Relaxed structures from a DFT study of Al on B's site in BN (P63/mmc); at the measured lattice

They can include metastable forms, forms that only their symmetry keeps from distorting, and reference structures, such as a clean host or a free molecule. Many lattices were held, and may come from another functional. Learned potentials proposed many of the starting structures, and made any amorphous part.

A supercell with the defect (1 Al, 83 B and 84 N atoms), relaxed in r2SCAN:
168
Lattice="-8.764 6.5056 -6.661 -8.764 6.5056 6.661 8.764 6.5056 -6.661" pbc="T T T"
N -0.045 11.567 -11.605
B -1.304 12.285 -11.607
N -1.303 13.724 -11.623
B -6.314 9.363 -8.332
B -3.813 9.363 -8.333
B -1.311 9.363 -8.333
B 1.19 9.363 -8.332
B 3.691 9.361 -8.344
N -5.065 10.087 -8.324
N -2.562 10.087 -8.322
N -0.059 10.087 -8.324
N 2.445 10.088 -8.337
B -5.063 11.532 -8.323
B -2.562 11.532 -8.316
B -0.06 11.532 -8.323
N -6.317 12.256 -8.333
N -3.814 12.256 -8.315
N -1.31 12.256 -8.315
B -6.315 13.702 -8.332
B -3.813 13.701 -8.324
B -1.311 13.701 -8.324
N -5.066 14.424 -8.328
N -2.562 14.424 -8.328
B -5.065 15.87 -8.339
N -6.318 16.594 -8.334
N -9.909 11.46 -5.333
B -10.022 10.072 -5.112
B -8.761 12.252 -5.117
N -8.813 13.723 -5.105
B -10.064 14.503 -5.118
N -6.306 5.04 -4.974
N -3.808 5.039 -4.988
N -1.312 5.039 -4.987
N 1.185 5.039 -4.974
B -7.554 5.767 -4.958
B -5.058 5.762 -4.983
B -2.56 5.762 -4.996
B -0.062 5.762 -4.983
B 2.433 5.767 -4.958
N -7.549 7.204 -4.951
N -5.054 7.205 -4.978
N -2.56 7.206 -4.985
N -0.066 7.205 -4.977
N 2.428 7.204 -4.95
N 4.946 7.218 -4.962
B -6.302 7.93 -4.961
B -3.808 7.931 -4.983
B -1.312 7.93 -4.984
B 1.182 7.93 -4.961
B 6.203 7.944 -4.998
N -6.295 9.372 -4.952
N -3.805 9.374 -4.978
N -1.315 9.374 -4.978
N 1.174 9.372 -4.952
B -7.543 10.094 -4.95
B -5.051 10.1 -4.965
B -2.56 10.1 -4.982
B -0.069 10.1 -4.965
B 2.423 10.094 -4.95
N -7.516 11.542 -4.953
N -5.044 11.545 -4.962
N -2.56 11.545 -4.982
N -0.077 11.545 -4.962
B -6.287 12.272 -4.959
B -3.803 12.271 -4.978
B -1.317 12.271 -4.978
N -6.306 13.719 -4.985
N -3.808 13.716 -4.984
N -1.312 13.716 -4.984
B -7.566 14.442 -5.015
B -5.059 14.44 -4.987
B -2.56 14.438 -4.989
N -7.56 15.892 -4.98
N -5.058 15.884 -4.991
B -6.31 16.607 -4.982
N 3.688 5.061 -4.944
N 6.204 5.065 -4.94
B 4.947 5.779 -4.946
B -8.801 7.919 -4.945
B 3.681 7.919 -4.945
N -8.784 9.348 -4.947
N 3.664 9.348 -4.947
N -10.054 15.935 -4.947
B -8.805 16.634 -4.949
B -2.562 2.855 -1.677
B -0.051 2.856 -1.684
N -3.815 3.583 -1.682
N -1.309 3.583 -1.683
N 1.195 3.583 -1.677
B -6.326 5.026 -1.682
B 1.202 5.025 -1.683
N -7.571 5.751 -1.671
N -5.067 5.752 -1.683
N -0.057 5.752 -1.684
B -7.573 7.197 -1.672
B -5.072 7.201 -1.678
B -0.052 7.201 -1.679
N -8.822 7.919 -1.667
N -6.318 7.92 -1.679
N -3.815 7.922 -1.684
N -1.31 7.922 -1.684
N 1.194 7.92 -1.68
B -11.326 9.364 -1.684
B -8.823 9.365 -1.677
B -6.32 9.368 -1.675
B -3.815 9.375 -1.681
B -1.309 9.374 -1.682
B 1.196 9.367 -1.675
N -12.578 10.087 -1.687
N -10.074 10.087 -1.687
N -7.57 10.088 -1.672
N -5.066 10.09 -1.674
N -2.562 10.091 -1.673
N -0.058 10.09 -1.675
B -15.08 11.534 -1.677
B -12.577 11.533 -1.696
B -10.075 11.533 -1.696
B -7.572 11.534 -1.677
B -5.067 11.537 -1.666
B -2.562 11.539 -1.664
B -0.056 11.536 -1.667
N -13.829 12.256 -1.687
N -11.326 12.255 -1.696
N -8.823 12.256 -1.686
N -6.319 12.257 -1.667
N -3.814 12.259 -1.663
N -1.31 12.259 -1.663
B -13.828 13.701 -1.685
B -11.326 13.7 -1.694
B -8.824 13.7 -1.684
B -6.321 13.701 -1.672
B -3.815 13.703 -1.671
B -1.308 13.703 -1.671
N -15.081 14.425 -1.674
N -12.577 14.424 -1.684
N -10.074 14.424 -1.684
N -7.571 14.425 -1.674
N -5.067 14.426 -1.677
N -2.562 14.427 -1.678
B -3.843 5.013 -1.61
B -1.281 5.013 -1.611
B -2.562 7.231 -1.613
N -2.562 5.753 -1.384
Al -2.561 5.767 0.708
N -3.976 4.954 1.33
N -2.56 7.403 1.322
B -3.862 3.565 1.549
B -5.123 5.746 1.545
B -3.821 7.998 1.544
N -2.56 2.877 1.564
N -5.071 7.217 1.557
B -6.318 7.936 1.646
N -6.368 5.037 1.708
B -7.597 5.766 1.701
N -7.578 7.214 1.676
B -8.825 7.934 1.674
N -11.325 9.378 1.668
N -8.827 9.379 1.671
N -6.324 9.386 1.681
N -3.83 9.429 1.714
B -12.574 10.1 1.667
B -10.075 10.099 1.667
B -7.575 10.101 1.679
B -5.08 10.128 1.712
B -2.56 10.13 1.718
N -7.569 5.752 4.994
B -7.567 7.196 4.989
N -8.821 7.921 4.984

The perfect crystal (BN), relaxed in r2SCAN with the lattice held:
{"group": "P6_3/mmc", "cell": {"a": 2.504, "c": 6.661}, "sites": [["B", "2d", "1/3", "2/3", 0.75], ["N", "2c", "1/3", "2/3", 0.25]]}
